Relaxed structures from a DFT study of an adlayer of C2H5 on W(110)

They can include metastable forms and reference structures, such as a clean host or a free molecule. Learned potentials proposed many of the starting structures, and made any amorphous part.

A slab (C20H50W64), relaxed in rev-vdW-DF2 with the first 32 atoms held:
134
Lattice="10.9878 0 0 -3.6626 10.3594 0 0 0 25" pbc="T T F"
W 0 0 6
W 2.747 0 6
W 5.494 0 6
W 8.241 0 6
W -0.916 2.59 6
W 1.831 2.59 6
W 4.578 2.59 6
W 7.325 2.59 6
W -1.831 5.18 6
W 0.916 5.18 6
W 3.663 5.18 6
W 6.41 5.18 6
W -2.747 7.769 6
W 0 7.769 6
W 2.747 7.769 6
W 5.494 7.769 6
W 0.916 1.295 8.243
W 3.663 1.295 8.243
W 6.41 1.295 8.243
W 9.156 1.295 8.243
W 0 3.885 8.243
W 2.747 3.885 8.243
W 5.494 3.885 8.243
W 8.241 3.885 8.243
W -0.916 6.475 8.243
W 1.831 6.475 8.243
W 4.578 6.475 8.243
W 7.325 6.475 8.243
W -1.831 9.064 8.243
W 0.916 9.064 8.243
W 3.663 9.064 8.243
W 6.41 9.064 8.243
W -0.01 0.029 10.5
W 8.235 0.016 10.477
W -0.899 2.564 10.505
W 1.844 2.588 10.499
W 4.577 2.593 10.483
W 7.343 2.589 10.49
W -1.828 5.172 10.472
W 0.927 5.166 10.472
W 3.674 5.168 10.499
W 6.408 5.195 10.483
W -2.745 7.775 10.499
W -0.017 7.776 10.472
W 2.749 7.772 10.476
W 5.489 7.769 10.477
W -0.922 10.345 10.5
W 1.822 10.351 10.463
W 3.669 1.223 12.611
W 6.417 1.351 12.611
W 0.027 3.953 12.631
W 1.852 6.41 12.611
W 3.642 9.029 12.643
W 6.309 9.106 12.576
W 5.453 3.862 12.705
W 8.319 3.954 12.671
W 7.297 6.407 12.679
W -0.911 6.539 12.662
W -1.999 9.058 12.747
W 0.93 1.295 12.822
W 9.135 1.319 12.848
W 2.775 3.927 12.764
W 4.595 6.53 12.8
W 0.973 9.017 12.769
C -0.65 8.118 14.294
H 1.312 6.002 14.438
H 3.63 1.567 14.527
H 0.37 4.479 14.511
C 1.478 4.844 14.46
H 7.616 7.367 14.54
C 7.452 8.475 14.544
H 6.312 8.564 14.453
H 6.567 1.804 14.553
C 7.447 4.833 14.602
H 6.862 5.801 14.638
H 0.313 8.624 14.604
H -1.399 8.902 14.637
H 3.342 9.379 14.597
H 9.693 0.595 14.727
C -0.345 1.204 14.69
C 2.507 1.371 14.669
C 7.693 1.619 14.678
H 3.347 3.665 14.679
C 4.458 3.842 14.705
H 6.552 4.191 14.724
H -0.968 5.921 14.651
C 2.202 9.316 14.684
H 5.624 0.01 14.889
H 0.342 0.374 14.888
H 2.138 2.372 14.916
H 7.971 2.646 14.93
H 4.485 4.882 15.026
C 4.513 6.979 15.089
H 4.703 8.064 15.107
C -0.843 6.915 15.194
H 3.423 6.907 15.179
H 5.005 1.925 15.727
H 9.879 2.922 15.774
H 9.295 4.663 15.849
H -1.76 7.002 15.779
C -0.332 2.161 15.867
H 0.621 2.685 15.947
C 4.908 3.003 15.917
C 8.207 4.724 15.949
H -0.007 6.758 15.886
H 1.838 7.495 15.919
H 4.549 10.148 15.872
C 2.545 0.625 16.01
C 7.822 0.813 15.992
C 1.855 4.739 15.965
C 1.972 8.577 16.021
H -0.687 9.979 15.953
C 7.559 8.771 16.07
H 2.686 5.417 16.192
H 5.887 3.345 16.281
H 2.165 3.735 16.28
H 6.16 6.236 16.402
C 5.087 6.456 16.425
H -2.396 8.831 16.432
H 7.048 9.697 16.359
H 1.555 0.552 16.469
H 6.854 0.731 16.509
H 7.892 3.823 16.497
H 1.07 8.977 16.515
H 1.003 5.023 16.607
H 7.988 5.572 16.619
H 7.069 7.962 16.628
H 3.171 1.183 16.727
H 8.496 1.332 16.685
H 2.81 8.732 16.721
H -0.482 1.642 16.834
H 4.209 3.124 16.765
H 4.605 5.535 16.787
H 4.934 7.209 17.22

A slab (C22H55W64), relaxed in rev-vdW-DF2 with the first 32 atoms held:
141
Lattice="10.9878 0 0 -3.6626 10.3594 0 0 0 25" pbc="T T F"
W 0 0 6
W 2.747 0 6
W 5.494 0 6
W 8.241 0 6
W -0.916 2.59 6
W 1.831 2.59 6
W 4.578 2.59 6
W 7.325 2.59 6
W -1.831 5.18 6
W 0.916 5.18 6
W 3.663 5.18 6
W 6.41 5.18 6
W -2.747 7.769 6
W 0 7.769 6
W 2.747 7.769 6
W 5.494 7.769 6
W 0.916 1.295 8.243
W 3.663 1.295 8.243
W 6.41 1.295 8.243
W 9.156 1.295 8.243
W 0 3.885 8.243
W 2.747 3.885 8.243
W 5.494 3.885 8.243
W 8.241 3.885 8.243
W -0.916 6.475 8.243
W 1.831 6.475 8.243
W 4.578 6.475 8.243
W 7.325 6.475 8.243
W -1.831 9.064 8.243
W 0.916 9.064 8.243
W 3.663 9.064 8.243
W 6.41 9.064 8.243
W 3.677 5.165 10.435
W 2.738 7.782 10.425
W 2.746 0.007 10.523
W 10.972 0.008 10.517
W -0.906 2.599 10.53
W 1.852 2.559 10.541
W 4.586 2.59 10.504
W 7.317 2.597 10.466
W -1.823 5.181 10.47
W 0.899 5.17 10.459
W 6.423 5.156 10.478
W -0.002 7.792 10.457
W 5.491 7.795 10.487
W 8.23 7.78 10.486
W 1.812 10.35 10.517
W 4.577 10.35 10.499
W 1.839 6.511 12.522
W 6.396 1.292 12.591
W 9.15 1.354 12.618
W 2.788 3.899 12.642
W 4.574 6.449 12.562
W 7.292 6.534 12.649
W -1.881 9.047 12.605
W 0.162 3.961 12.699
W -0.939 6.455 12.714
W 8.185 3.935 12.751
W 5.491 3.977 12.75
W 0.916 8.952 12.77
W 3.645 9.025 12.775
W 6.335 8.972 12.812
W 0.845 1.212 12.885
W 3.665 1.27 12.86
H 9.015 4.057 14.431
C -1.223 4.941 14.375
H 2.165 6.626 14.392
H 6.258 1.701 14.465
H 2.653 3.327 14.544
H -0.275 4.317 14.525
H 3.257 5.175 14.529
C 2.095 7.78 14.534
C -0.871 8.314 14.469
C 5.15 1.436 14.602
H 9.194 1.645 14.565
C 1.569 3.68 14.59
C 4.354 5.134 14.586
H 4.618 6.256 14.569
H 8.152 7.071 14.6
H -0.546 7.223 14.554
H 3.187 8.012 14.589
H 0.177 8.772 14.586
H 8.062 0.258 14.711
H 1.43 0.536 14.738
C 10.327 1.612 14.734
H 5.992 3.684 14.681
C 7.101 3.839 14.732
C 7.137 7.52 14.671
H 7.477 8.583 14.729
C 4.697 9.558 14.742
H 5.819 9.695 14.667
H 3.03 0.039 14.809
C 2.481 0.975 14.793
H 1.188 2.701 14.846
H 4.784 2.391 14.994
H -0.561 2.661 15.022
H 7.142 4.87 15.097
H 2.31 10.027 15.404
H 1.096 5.56 15.601
C 5.29 0.442 15.739
H 7.537 1.864 15.685
C 1.405 4.546 15.835
C -1.414 5.391 15.842
C 7.512 2.935 15.916
C -1.43 8.62 15.905
H -2.215 9.376 15.919
H 8.58 5.809 15.992
H 5.47 7.046 16.044
C 6.551 7.138 16.022
C 1.68 7.719 16.033
H 7.032 10.161 16.006
H 0.695 10.324 16.04
C 10.456 0.871 16.081
C 4.6 4.755 16.062
H -0.684 6.139 16.148
C 2.609 1.542 16.227
H 0.662 7.351 16.171
C 4.431 9.115 16.201
H 8.517 3.179 16.276
H 4.171 3.768 16.274
H 4.059 8.095 16.328
H 3.577 2.021 16.405
H 2.32 4.602 16.431
H 5.644 4.727 16.369
H 6.938 6.174 16.371
H -1.847 7.724 16.371
H 1.853 2.275 16.509
H 0.646 4.114 16.505
H 1.747 8.675 16.549
H 5.707 0.915 16.649
H -1.309 4.558 16.552
H 2.34 7.023 16.573
H -0.636 8.973 16.58
H 9.526 0.954 16.666
H 0.254 1.327 16.69
H 4.096 5.476 16.731
H 3.691 9.781 16.658
H 6.828 3.063 16.775
H 6.834 7.869 16.798
H 5.329 9.203 16.82
H 2.532 0.727 16.969

A slab (C22H55W64), relaxed in rev-vdW-DF2 with the first 32 atoms held:
141
Lattice="10.9878 0 0 -3.6626 10.3594 0 0 0 25" pbc="T T F"
W 0 0 6
W 2.747 0 6
W 5.494 0 6
W 8.241 0 6
W -0.916 2.59 6
W 1.831 2.59 6
W 4.578 2.59 6
W 7.325 2.59 6
W -1.831 5.18 6
W 0.916 5.18 6
W 3.663 5.18 6
W 6.41 5.18 6
W -2.747 7.769 6
W 0 7.769 6
W 2.747 7.769 6
W 5.494 7.769 6
W 0.916 1.295 8.243
W 3.663 1.295 8.243
W 6.41 1.295 8.243
W 9.156 1.295 8.243
W 0 3.885 8.243
W 2.747 3.885 8.243
W 5.494 3.885 8.243
W 8.241 3.885 8.243
W -0.916 6.475 8.243
W 1.831 6.475 8.243
W 4.578 6.475 8.243
W 7.325 6.475 8.243
W -1.831 9.064 8.243
W 0.916 9.064 8.243
W 3.663 9.064 8.243
W 6.41 9.064 8.243
W 0.934 5.177 10.415
W 9.143 5.182 10.42
W 0.001 7.792 10.44
W 2.76 0 10.473
W 5.53 0 10.485
W 1.836 2.582 10.474
W 4.576 2.591 10.509
W 7.313 2.585 10.541
W 10.047 2.578 10.458
W 3.688 5.168 10.512
W 6.402 5.17 10.505
W 2.775 7.772 10.471
W 5.47 7.789 10.529
W 8.22 7.791 10.477
W 7.317 10.345 10.525
W 8.241 0.006 10.562
W 0.042 3.922 12.533
W 1.755 6.404 12.538
W -0.967 6.451 12.521
W 3.624 1.268 12.64
W 0.974 1.356 12.641
W 7.327 6.486 12.601
W 0.866 9.002 12.635
W 8.337 3.904 12.69
W 6.348 1.262 12.793
W 9.239 1.368 12.816
W 2.679 3.908 12.765
W 5.444 3.861 12.804
W 4.612 6.454 12.786
W 3.591 9.004 12.805
W -1.804 9.069 12.783
W 6.496 9.104 12.76
H 1.098 6.059 14.329
H 0.279 4.488 14.379
H 8.823 4.69 14.385
C 1.36 4.925 14.412
C 8.526 5.769 14.374
H -1.364 6.168 14.426
H 1.28 1.956 14.512
C 2.43 1.986 14.489
H 2.548 3.124 14.586
H 7.115 0.994 14.713
H 8.663 1.803 14.742
C 5.478 2.353 14.74
C 8.735 2.908 14.675
H 4.628 3.062 14.679
H 6.419 4.684 14.747
C 5.444 5.193 14.707
H 5.831 6.239 14.674
H 3.502 6.466 14.656
C 3.771 7.548 14.686
H -2.153 7.768 14.706
H 7.177 8.034 14.7
C -0.087 9.027 14.661
H 6.106 9.564 14.709
H 0.798 9.713 14.653
C 3.256 10.258 14.719
C 9.962 0.317 14.793
H 0.061 0.402 14.811
H 4.889 1.413 14.766
H 2.746 7.937 14.769
C -2.848 8.6 14.771
H 4.288 9.935 14.843
H 7.729 3.168 15.005
H -0.86 9.724 14.989
H -0.29 2.794 15.628
H 1.102 7.457 15.603
H -1.017 4.386 15.738
C 0.146 7.97 15.739
C 9.743 3.318 15.752
H -0.623 7.191 15.762
C 8.098 5.91 15.873
C 2.757 1.616 15.969
C 1.549 4.889 15.951
C 4.721 4.994 16.036
H 7.28 6.613 16.049
H 5.542 7.401 16.009
C 4.545 7.854 15.971
C 2.526 9.974 16.044
H 3.172 0.612 16.111
C 6.106 2.511 16.143
H 4.228 4.025 16.135
H 4.69 8.918 16.109
H 5.255 0.172 16.168
H 3.949 5.731 16.2
H 2.285 8.921 16.184
C -2.731 9.133 16.212
C 9.542 0.554 16.282
H 6.936 1.833 16.342
H 6.489 3.515 16.336
H 1.899 3.924 16.334
H 7.783 4.937 16.271
H 2.253 5.66 16.272
H -2.666 10.217 16.329
H 8.58 1.056 16.43
H 3.476 2.32 16.4
H 0.601 5.115 16.465
H -2.052 6.235 16.511
H 1.85 1.684 16.593
H 0.169 8.422 16.748
H -1.843 8.712 16.699
H 10.302 1.155 16.792
H 9.363 3.108 16.766
H 7.405 8.799 16.822
H 5.358 2.317 16.931
H 5.416 5.1 16.888
H 4.008 7.521 16.876
H 5.832 9.979 16.851
H 3.16 10.251 16.903

A slab (C22H55W64), relaxed in rev-vdW-DF2 with the first 32 atoms held:
141
Lattice="10.9878 0 0 -3.6626 10.3594 0 0 0 25" pbc="T T F"
W 0 0 6
W 2.747 0 6
W 5.494 0 6
W 8.241 0 6
W -0.916 2.59 6
W 1.831 2.59 6
W 4.578 2.59 6
W 7.325 2.59 6
W -1.831 5.18 6
W 0.916 5.18 6
W 3.663 5.18 6
W 6.41 5.18 6
W -2.747 7.769 6
W 0 7.769 6
W 2.747 7.769 6
W 5.494 7.769 6
W 0.916 1.295 8.243
W 3.663 1.295 8.243
W 6.41 1.295 8.243
W 9.156 1.295 8.243
W 0 3.885 8.243
W 2.747 3.885 8.243
W 5.494 3.885 8.243
W 8.241 3.885 8.243
W -0.916 6.475 8.243
W 1.831 6.475 8.243
W 4.578 6.475 8.243
W 7.325 6.475 8.243
W -1.831 9.064 8.243
W 0.916 9.064 8.243
W 3.663 9.064 8.243
W 6.41 9.064 8.243
W -2.743 7.776 10.439
W 8.226 0.014 10.486
W 1.818 2.604 10.505
W 4.585 2.592 10.508
W 7.297 2.585 10.489
W 10.059 2.584 10.482
W -1.819 5.165 10.457
W 0.93 5.166 10.473
W 3.689 5.162 10.512
W 6.395 5.173 10.464
W -0.017 7.792 10.498
W 2.751 7.78 10.493
W 5.464 7.776 10.489
W 1.854 10.342 10.508
W -3.643 10.353 10.492
W -0.915 10.356 10.482
W 7.428 6.507 12.522
W 3.668 1.263 12.594
W 8.299 3.93 12.65
W -0.849 6.504 12.616
W 1.849 6.455 12.587
W 6.397 9.059 12.604
W 0.853 1.275 12.66
W 9.204 1.31 12.682
W -0.022 3.897 12.748
W 2.671 3.864 12.738
W 0.829 9.049 12.72
W 6.424 1.307 12.788
W 5.558 3.945 12.785
W 4.568 6.485 12.764
W 3.694 9.086 12.785
W -1.889 8.996 12.854
H 7.574 6.87 14.382
C 7.582 8.04 14.388
H 6.441 8.294 14.377
C 2.885 2.071 14.547
H -0.276 7.053 14.549
C 0.866 7.162 14.483
H 0.154 10.127 14.523
H 5.474 1.579 14.65
H 1.78 2.052 14.594
H 3.095 3.193 14.581
C 9.292 3.931 14.65
H 2.099 4.79 14.604
H 0.941 8.288 14.582
H 4.492 9.899 14.634
C 7.26 0.193 14.654
C 10.291 0.795 14.731
H 0.422 0.974 14.72
C 5.847 2.635 14.678
H 8.406 3.238 14.666
C 1.107 4.25 14.688
H 0.46 5.127 14.688
C 5.421 5.345 14.693
H 5.663 6.425 14.681
H 3.501 6.7 14.668
C 3.836 7.763 14.682
H 7.815 1.146 14.761
H 4.86 3.087 14.788
H 6.451 4.969 14.776
H 2.843 8.213 14.756
C -0.769 9.502 14.763
H 6.626 10.06 14.787
H -1.506 10.32 14.781
H -0.929 3.226 14.968
H 8.124 5.499 15.629
C 9.089 4.991 15.727
H -1.134 5.776 15.7
H 2.167 6.044 15.937
C 1.354 6.765 15.924
C 7.799 8.155 15.908
H 2.27 9.351 15.917
C 2.824 10.291 15.947
C 3.3 1.68 15.998
C 6.59 2.865 16
H 4.21 4.059 16.029
C 4.654 5.055 15.991
C 4.58 8.021 15.994
H 5.131 8.969 16.025
H 4.129 0.98 16.051
H 7.478 2.241 16.132
C 1.037 3.646 16.1
H 6.919 3.897 16.132
H 5.761 0.708 16.175
C 9.881 1.166 16.186
H 0.897 2.565 16.159
H 3.832 5.751 16.165
H 5.306 7.242 16.221
H -2.282 7.637 16.199
C -0.527 9.038 16.217
H -3.131 9.2 16.233
H 9.655 2.22 16.378
H -0.596 7.966 16.404
H 8.996 0.589 16.48
H 2.453 1.211 16.517
H 0.542 6.318 16.513
H 1.691 7.64 16.493
H 6.983 7.681 16.469
H 3.573 2.548 16.613
H 0.468 9.345 16.561
H 1.942 3.881 16.68
H 0.203 4.098 16.655
H 9.114 4.545 16.741
H 3.882 8.027 16.848
H 3.487 10.245 16.827
H -0.307 0.879 16.894
H 5.931 2.647 16.86
H 5.309 5.137 16.875
H -1.234 9.521 16.902

A slab (C22H55W64), relaxed in rev-vdW-DF2 with the first 32 atoms held:
141
Lattice="10.9878 0 0 -3.6626 10.3594 0 0 0 25" pbc="T T F"
W 0 0 6
W 2.747 0 6
W 5.494 0 6
W 8.241 0 6
W -0.916 2.59 6
W 1.831 2.59 6
W 4.578 2.59 6
W 7.325 2.59 6
W -1.831 5.18 6
W 0.916 5.18 6
W 3.663 5.18 6
W 6.41 5.18 6
W -2.747 7.769 6
W 0 7.769 6
W 2.747 7.769 6
W 5.494 7.769 6
W 0.916 1.295 8.243
W 3.663 1.295 8.243
W 6.41 1.295 8.243
W 9.156 1.295 8.243
W 0 3.885 8.243
W 2.747 3.885 8.243
W 5.494 3.885 8.243
W 8.241 3.885 8.243
W -0.916 6.475 8.243
W 1.831 6.475 8.243
W 4.578 6.475 8.243
W 7.325 6.475 8.243
W -1.831 9.064 8.243
W 0.916 9.064 8.243
W 3.663 9.064 8.243
W 6.41 9.064 8.243
W 0.93 5.165 10.435
W -0.009 7.782 10.424
W -0.001 0.007 10.524
W 8.225 0.008 10.518
W -0.895 2.559 10.541
W 1.839 2.589 10.504
W 4.57 2.597 10.466
W 7.335 2.599 10.53
W 3.676 5.156 10.477
W 6.418 5.181 10.469
W 9.14 5.17 10.459
W -2.749 7.792 10.457
W 2.744 7.795 10.487
W 5.484 7.78 10.486
W -0.935 10.349 10.517
W 1.83 10.35 10.5
W -0.908 6.511 12.521
W 3.649 1.292 12.591
W 6.403 1.355 12.617
W 0.042 3.899 12.643
W 1.827 6.449 12.562
W 4.545 6.534 12.649
W 6.36 9.047 12.606
W 8.403 3.961 12.699
W 7.301 6.455 12.715
W 5.438 3.935 12.751
W 2.744 3.977 12.751
W -1.831 8.952 12.771
W 0.898 9.024 12.775
W 3.589 8.972 12.814
W 9.086 1.212 12.884
W 0.919 1.27 12.861
H 6.268 4.056 14.43
C 7.016 4.942 14.374
H -0.584 6.626 14.391
H 3.514 1.699 14.465
H -0.095 3.329 14.546
H 7.966 4.32 14.524
H 0.512 5.175 14.527
C -0.648 7.78 14.534
C 7.371 8.313 14.469
C 2.407 1.432 14.602
H 6.449 1.644 14.565
C -1.179 3.681 14.592
C 1.609 5.131 14.585
H 1.874 6.254 14.568
H 5.402 7.071 14.6
H 7.697 7.222 14.554
H 0.445 8.01 14.587
H -2.569 8.772 14.587
H 5.314 0.261 14.705
H 9.675 0.541 14.741
C 7.582 1.615 14.732
H 3.246 3.681 14.68
C 4.355 3.838 14.732
C 4.386 7.519 14.672
H 4.727 8.583 14.73
C 1.954 9.562 14.739
H 3.076 9.704 14.663
H 0.286 0.039 14.814
C -0.261 0.977 14.797
H 9.429 2.703 14.852
H 2.042 2.387 14.998
H 7.678 2.665 15.018
H 4.394 4.869 15.097
H -0.432 10.022 15.401
H -1.658 5.563 15.596
C 2.55 0.436 15.738
H 4.795 1.864 15.685
C -1.344 4.551 15.834
C 6.825 5.392 15.841
C 4.767 2.935 15.916
C 6.811 8.619 15.905
H 6.027 9.376 15.917
H 5.83 5.808 15.992
H 2.719 7.048 16.046
C 3.801 7.136 16.022
C -1.06 7.72 16.034
H 4.292 10.167 16.006
H -2.045 10.318 16.041
C 7.717 0.877 16.08
C 1.851 4.751 16.062
H 7.554 6.142 16.146
C -0.131 1.542 16.232
H -2.08 7.357 16.174
C 1.692 9.124 16.201
H 5.772 3.181 16.276
H 1.415 3.767 16.272
H 1.311 8.108 16.332
H 0.847 2 16.415
H -0.428 4.616 16.427
H 2.895 4.715 16.369
H 4.185 6.169 16.368
H 6.393 7.724 16.37
H 10.115 2.291 16.51
H 8.889 4.119 16.508
H 2.969 0.908 16.647
H 6.932 4.559 16.551
H -0.402 7.019 16.57
H -0.984 8.674 16.552
H 7.605 8.971 16.579
H 6.79 0.962 16.669
H 8.506 1.336 16.684
H 1.353 5.474 16.73
H 0.963 9.799 16.66
H 4.083 3.06 16.775
H 4.088 7.862 16.802
H 2.595 9.204 16.813
H -0.229 0.728 16.972

A slab (C24H60W64), relaxed in rev-vdW-DF2 with the first 32 atoms held:
148
Lattice="10.9878 0 0 -3.6626 10.3594 0 0 0 25" pbc="T T F"
W 0 0 6
W 2.747 0 6
W 5.494 0 6
W 8.241 0 6
W -0.916 2.59 6
W 1.831 2.59 6
W 4.578 2.59 6
W 7.325 2.59 6
W -1.831 5.18 6
W 0.916 5.18 6
W 3.663 5.18 6
W 6.41 5.18 6
W -2.747 7.769 6
W 0 7.769 6
W 2.747 7.769 6
W 5.494 7.769 6
W 0.916 1.295 8.243
W 3.663 1.295 8.243
W 6.41 1.295 8.243
W 9.156 1.295 8.243
W 0 3.885 8.243
W 2.747 3.885 8.243
W 5.494 3.885 8.243
W 8.241 3.885 8.243
W -0.916 6.475 8.243
W 1.831 6.475 8.243
W 4.578 6.475 8.243
W 7.325 6.475 8.243
W -1.831 9.064 8.243
W 0.916 9.064 8.243
W 3.663 9.064 8.243
W 6.41 9.064 8.243
W 8.233 0 10.487
W 1.817 2.603 10.497
W 4.586 2.589 10.487
W 7.297 2.607 10.495
W 10.064 2.6 10.464
W -1.817 5.165 10.497
W 0.924 5.169 10.464
W 3.69 5.162 10.495
W 6.402 5.18 10.487
W -0.014 7.783 10.497
W 2.755 7.769 10.487
W 5.466 7.786 10.495
W 8.233 7.779 10.464
W -3.649 10.345 10.497
W -0.908 10.349 10.464
W 1.859 10.342 10.495
W 0.916 1.293 12.625
W 3.667 1.251 12.573
W 9.152 1.337 12.574
W 1.836 6.431 12.574
W -0.916 6.473 12.625
W 7.32 6.517 12.574
W 2.678 3.864 12.718
W 8.309 3.903 12.717
W 0.847 9.043 12.717
W 6.478 9.083 12.717
W 6.409 1.294 12.774
W 0 3.884 12.795
W 5.494 3.884 12.752
W 4.578 6.473 12.774
W -1.831 9.063 12.796
W 3.662 9.063 12.752
H 8.766 2.902 14.539
H 2.222 4.865 14.54
H 6.935 8.081 14.539
H 0.391 10.045 14.54
C 9.993 0.663 14.551
H 0.127 0.755 14.602
H 1.703 1.832 14.601
C 2.824 1.924 14.551
H 2.945 3.041 14.586
H 8.043 4.726 14.586
C 8.164 5.843 14.55
H -1.703 5.934 14.601
H -0.127 7.01 14.602
C 0.994 7.104 14.552
H 1.114 8.22 14.588
H 6.211 9.906 14.587
C 7.12 0.083 14.652
H 7.557 1.099 14.681
H 5.258 1.489 14.681
C 5.697 2.504 14.651
H -0.562 2.659 14.729
H 4.75 3.052 14.687
C 9.726 3.492 14.686
C 1.262 4.275 14.687
H 6.238 4.716 14.688
H 0.562 5.108 14.73
C 5.29 5.262 14.652
H 5.727 6.278 14.681
H 3.429 6.668 14.681
C 3.867 7.684 14.651
H -2.393 7.839 14.728
H 2.92 8.231 14.688
C 7.894 8.672 14.686
C -0.569 9.455 14.687
H 4.405 9.895 14.688
H -1.269 10.287 14.729
H 3.981 0.721 16.048
C 9.537 1.044 16
C 3.278 1.543 16
H 8.835 1.867 16.048
C 6.434 2.767 15.958
H 6.923 3.741 15.98
H 4.064 4.024 15.979
C 4.553 4.998 15.958
H 2.152 5.9 16.049
C 7.708 6.224 15.999
C 1.45 6.722 16.001
H 7.006 7.047 16.047
C 4.604 7.948 15.958
H 5.09 8.923 15.981
H 2.233 9.201 15.98
C 2.719 10.176 15.958
C 1.353 3.669 16.095
C -1.354 4.097 16.095
C -0.478 8.849 16.095
C -3.186 9.277 16.095
H 5.61 0.551 16.179
H 7.202 2.031 16.181
H 0.908 2.673 16.208
H -0.91 5.094 16.209
H 3.783 5.733 16.181
H 5.376 7.214 16.178
H -0.923 7.852 16.208
H -2.741 10.274 16.209
H 2.383 3.599 16.435
H 8.603 4.167 16.434
H 0.552 8.777 16.435
H 6.772 9.348 16.435
H 9.064 0.211 16.532
H 3.75 2.376 16.533
H 7.235 5.391 16.531
H 1.922 7.555 16.534
H 2.414 1.251 16.614
H 10.4 1.336 16.615
H 0.586 6.43 16.616
H 8.572 6.516 16.614
H 5.748 2.746 16.823
H -0.876 3.442 16.826
H 0.874 4.324 16.827
H 5.238 5.019 16.823
H 3.92 7.922 16.823
H -2.707 8.622 16.826
H -0.956 9.503 16.827
H 3.404 10.201 16.823

A slab (C24H60W64), relaxed in rev-vdW-DF2 with the first 32 atoms held:
148
Lattice="10.9878 0 0 -3.6626 10.3594 0 0 0 25" pbc="T T F"
W 0 0 6
W 2.747 0 6
W 5.494 0 6
W 8.241 0 6
W -0.916 2.59 6
W 1.831 2.59 6
W 4.578 2.59 6
W 7.325 2.59 6
W -1.831 5.18 6
W 0.916 5.18 6
W 3.663 5.18 6
W 6.41 5.18 6
W -2.747 7.769 6
W 0 7.769 6
W 2.747 7.769 6
W 5.494 7.769 6
W 0.916 1.295 8.243
W 3.663 1.295 8.243
W 6.41 1.295 8.243
W 9.156 1.295 8.243
W 0 3.885 8.243
W 2.747 3.885 8.243
W 5.494 3.885 8.243
W 8.241 3.885 8.243
W -0.916 6.475 8.243
W 1.831 6.475 8.243
W 4.578 6.475 8.243
W 7.325 6.475 8.243
W -1.831 9.064 8.243
W 0.916 9.064 8.243
W 3.663 9.064 8.243
W 6.41 9.064 8.243
W 7.315 2.599 10.449
W 0.928 5.173 10.44
W -0.01 7.779 10.449
W 4.591 10.353 10.44
W -0.915 2.614 10.468
W 1.808 2.599 10.521
W 4.559 2.604 10.494
W 9.149 5.143 10.464
W 3.686 5.171 10.512
W 2.748 7.794 10.468
W 5.471 7.779 10.521
W 8.221 7.784 10.494
W 1.824 10.323 10.464
W -3.64 10.35 10.512
W 6.405 5.168 10.552
W -0.92 10.347 10.552
W 9.163 1.25 12.511
W 6.371 1.329 12.512
W 1.838 6.43 12.512
W -0.954 6.509 12.512
W 3.684 1.322 12.626
W 7.346 6.501 12.626
W 2.744 3.798 12.735
W 0.015 3.882 12.745
W 6.407 8.978 12.735
W 3.678 9.062 12.745
W 5.588 3.884 12.792
W -1.738 9.064 12.792
W 0.836 1.25 12.864
W 4.498 6.43 12.865
W 8.276 3.949 12.973
W 0.951 9.129 12.973
H 6.857 1.468 14.342
H -0.468 6.648 14.342
H 8.945 0.904 14.375
C 6.742 2.62 14.445
C 1.293 4.978 14.36
H 1.62 6.084 14.375
C -0.584 7.8 14.446
C 4.956 10.157 14.361
H 7.877 2.825 14.54
H -0.524 3.404 14.502
H 0.552 8.005 14.54
H 3.139 8.584 14.502
H 2.734 1.568 14.64
H 4.378 2.222 14.626
C 0.05 2.397 14.639
H 2.267 4.424 14.575
H 6.398 6.747 14.639
H 8.042 7.404 14.626
C 3.712 7.576 14.638
H 5.93 9.604 14.575
C 3.319 2.511 14.691
H 5.126 4.106 14.727
C 6.982 7.691 14.691
H -2.2 9.286 14.727
C 1.162 0.009 14.771
C 4.825 5.189 14.771
H 3.748 5.074 14.885
H -3.577 10.254 14.884
H 5.364 0.554 15.004
H 1.028 2.656 15.039
H -1.962 5.735 15.005
H 4.69 7.835 15.039
H 7.425 5.111 15.063
H 0.1 10.291 15.062
C 8.472 4.815 15.174
C 1.148 9.995 15.174
H 7.025 0.328 15.729
H 9.144 2.198 15.722
H -0.301 5.506 15.728
H 1.818 7.377 15.721
C 0.655 4.997 15.767
C 4.318 10.177 15.767
C 10.202 1.965 15.852
C 6.334 2.644 15.937
C 2.877 7.145 15.851
C -0.991 7.824 15.937
H 10.294 0.903 16.08
H 5.375 2.149 16.097
C 3.144 2.979 16.148
H 2.969 6.083 16.08
H -1.951 7.329 16.098
C 6.806 8.159 16.148
C 1.663 0.424 16.172
H 0.464 4.004 16.159
C 5.326 5.604 16.172
H 4.126 9.184 16.158
H 2.745 0.396 16.297
H 6.269 3.647 16.344
H 6.408 5.576 16.298
H -1.055 8.826 16.344
H 1.347 1.424 16.448
H 2.104 3.142 16.44
H 3.67 3.909 16.352
H 5.009 6.604 16.448
H 5.766 8.322 16.439
H 7.332 9.089 16.352
H 8.604 0.324 16.514
H 1.278 5.505 16.514
H 7.06 2.097 16.553
H -0.265 7.277 16.553
C 8.656 4.482 16.675
C 1.331 9.662 16.675
H -0.471 2.495 16.767
H 3.191 7.676 16.767
H 3.543 2.23 16.852
H 7.205 7.41 16.852
H 8.256 3.526 17.014
H -1.289 4.506 17.003
H 4.914 4.945 16.957
H 0.932 8.705 17.014
H 2.373 9.688 17.003
H -2.411 10.125 16.957
H 4.478 0.078 17.277
H 8.142 5.258 17.277
